Relaxed structures: Ca6SO2Cl6

In Ca6SO2Cl6, every Cl atom was replaced by F, Br or I. Each began in the structure of Ca6SO2Cl6, and the atoms and the lattice relaxed within its symmetry.

Ca6SO2Cl6 (P-31m), relaxed in r2SCAN+D3(BJ) (our DFT code):
{"group": "P-31m", "cell": {"a": 6.6, "c": 8.913}, "sites": [["Ca", "6k", 0, 0.3564, 0.1594], ["Cl", "6k", 0, 0.3224, 0.6688], ["O", "2c", "1/3", "2/3", 0], ["S", "1a", 0, 0, 0]]}

Ca6SO2Cl6 (P-31m), relaxed in r2SCAN+D3(BJ)-ATM (our DFT code):
{"group": "P-31m", "cell": {"a": 6.606, "c": 8.954}, "sites": [["Ca", "6k", 0, 0.3563, 0.1587], ["Cl", "6k", 0, 0.3224, 0.6702], ["O", "2c", "1/3", "2/3", 0], ["S", "1a", 0, 0, 0]]}

Ca6SO2Cl6 (P-31m), relaxed in HSE06+D3(BJ) (our DFT code):
{"group": "P-31m", "cell": {"a": 6.558, "c": 8.77}, "sites": [["Ca", "6k", 0, 0.3568, 0.1609], ["Cl", "6k", 0, 0.3219, 0.6651], ["O", "2c", "1/3", "2/3", 0], ["S", "1a", 0, 0, 0]]}

Ca6SO2Cl6 (P-31m), relaxed in vdW-DF-cx (SIESTA):
{"group": "P-31m", "cell": {"a": 6.577, "c": 8.84}, "sites": [["Ca", "6k", 0, 0.3573, 0.1606], ["Cl", "6k", 0, 0.3211, 0.6645], ["O", "2c", "1/3", "2/3", 0], ["S", "1a", 0, 0, 0]]}

Ca6SO2F6 (P-31m), relaxed in rVV10 (our DFT code):
{"group": "P-31m", "cell": {"a": 6.492, "c": 6.212}, "sites": [["Ca", "6k", 0, 0.3518, 0.2342], ["F", "6k", 0, 0.3306, 0.6262], ["O", "2c", "1/3", "2/3", 0], ["S", "1a", 0, 0, 0]]}

Ca6SO2F6 (P-31m), relaxed in r2SCAN+D3(BJ)-ATM (our DFT code):
{"group": "P-31m", "cell": {"a": 6.44, "c": 6.145}, "sites": [["Ca", "6k", 0, 0.3521, 0.2346], ["F", "6k", 0, 0.3306, 0.6257], ["O", "2c", "1/3", "2/3", 0], ["S", "1a", 0, 0, 0]]}

Ca6SO2F6 (P-31m), relaxed in HSE06+D3(BJ) (our DFT code):
{"group": "P-31m", "cell": {"a": 6.402, "c": 6.123}, "sites": [["Ca", "6k", 0, 0.3523, 0.2336], ["F", "6k", 0, 0.3305, 0.6263], ["O", "2c", "1/3", "2/3", 0], ["S", "1a", 0, 0, 0]]}

Ca6SO2Br6 (P-31m), relaxed in rVV10 (our DFT code):
{"group": "P-31m", "cell": {"a": 6.757, "c": 9.494}, "sites": [["Br", "6k", 0, 0.3238, 0.6665], ["Ca", "6k", 0, 0.3564, 0.1493], ["O", "2c", "1/3", "2/3", 0], ["S", "1a", 0, 0, 0]]}

Ca6SO2Br6 (P-31m), relaxed in r2SCAN+D3(BJ)-ATM (our DFT code):
{"group": "P-31m", "cell": {"a": 6.719, "c": 9.535}, "sites": [["Br", "6k", 0, 0.3236, 0.6717], ["Ca", "6k", 0, 0.3566, 0.1473], ["O", "2c", "1/3", "2/3", 0], ["S", "1a", 0, 0, 0]]}

Ca6SO2Br6 (P-31m), relaxed in HSE06+D3(BJ) (our DFT code):
{"group": "P-31m", "cell": {"a": 6.651, "c": 9.337}, "sites": [["Br", "6k", 0, 0.3229, 0.6661], ["Ca", "6k", 0, 0.3573, 0.1492], ["O", "2c", "1/3", "2/3", 0], ["S", "1a", 0, 0, 0]]}

Ca6SO2I6 (P-31m), relaxed in rVV10 (our DFT code):
{"group": "P-31m", "cell": {"a": 6.989, "c": 10.238}, "sites": [["Ca", "6k", 0, 0.356, 0.1351], ["I", "6k", 0, 0.3262, 0.6692], ["O", "2c", "1/3", "2/3", 0], ["S", "1a", 0, 0, 0]]}

Ca6SO2I6 (P-31m), relaxed in r2SCAN+D3(BJ)-ATM (our DFT code):
{"group": "P-31m", "cell": {"a": 6.956, "c": 10.29}, "sites": [["Ca", "6k", 0, 0.3562, 0.1332], ["I", "6k", 0, 0.3259, 0.6746], ["O", "2c", "1/3", "2/3", 0], ["S", "1a", 0, 0, 0]]}

Ca6SO2I6 (P-31m), relaxed in HSE06+D3(BJ) (our DFT code):
{"group": "P-31m", "cell": {"a": 6.85, "c": 10.022}, "sites": [["Ca", "6k", 0, 0.357, 0.1355], ["I", "6k", 0, 0.3253, 0.6672], ["O", "2c", "1/3", "2/3", 0], ["S", "1a", 0, 0, 0]]}

Ca6SO2I6 (P-31m), relaxed in vdW-DF-cx (SIESTA):
{"group": "P-31m", "cell": {"a": 6.882, "c": 10.128}, "sites": [["Ca", "6k", 0, 0.3574, 0.1355], ["I", "6k", 0, 0.3251, 0.6666], ["O", "2c", "1/3", "2/3", 0], ["S", "1a", 0, 0, 0]]}

Ca6SO2Br6 (P-31m), held on the lattice of Ca6SO2Cl6, relaxed in r2SCAN+D3(BJ) (our DFT code):
{"group": "P-31m", "cell": {"a": 6.6, "c": 8.913}, "sites": [["Br", "6k", 0, 0.3226, 0.6562], ["Ca", "6k", 0, 0.3575, 0.153], ["O", "2c", "1/3", "2/3", 0], ["S", "1a", 0, 0, 0]]}

Ca6SO2Br6 (P-31m), held on the lattice of Ca6SO2Cl6, relaxed in rVV10 (our DFT code):
{"group": "P-31m", "cell": {"a": 6.646, "c": 8.897}, "sites": [["Br", "6k", 0, 0.3229, 0.6534], ["Ca", "6k", 0, 0.3572, 0.1539], ["O", "2c", "1/3", "2/3", 0], ["S", "1a", 0, 0, 0]]}

Ca6SO2Br6 (P-31m), held on the lattice of Ca6SO2Cl6, relaxed in r2SCAN+D3(BJ)-ATM (our DFT code):
{"group": "P-31m", "cell": {"a": 6.606, "c": 8.954}, "sites": [["Br", "6k", 0, 0.3227, 0.6569], ["Ca", "6k", 0, 0.3575, 0.1527], ["O", "2c", "1/3", "2/3", 0], ["S", "1a", 0, 0, 0]]}

Ca6SO2Br6 (P-31m), held on the lattice of Ca6SO2Cl6, relaxed in HSE06+D3(BJ) (our DFT code):
{"group": "P-31m", "cell": {"a": 6.558, "c": 8.768}, "sites": [["Br", "6k", 0, 0.322, 0.6537], ["Ca", "6k", 0, 0.358, 0.1537], ["O", "2c", "1/3", "2/3", 0], ["S", "1a", 0, 0, 0]]}
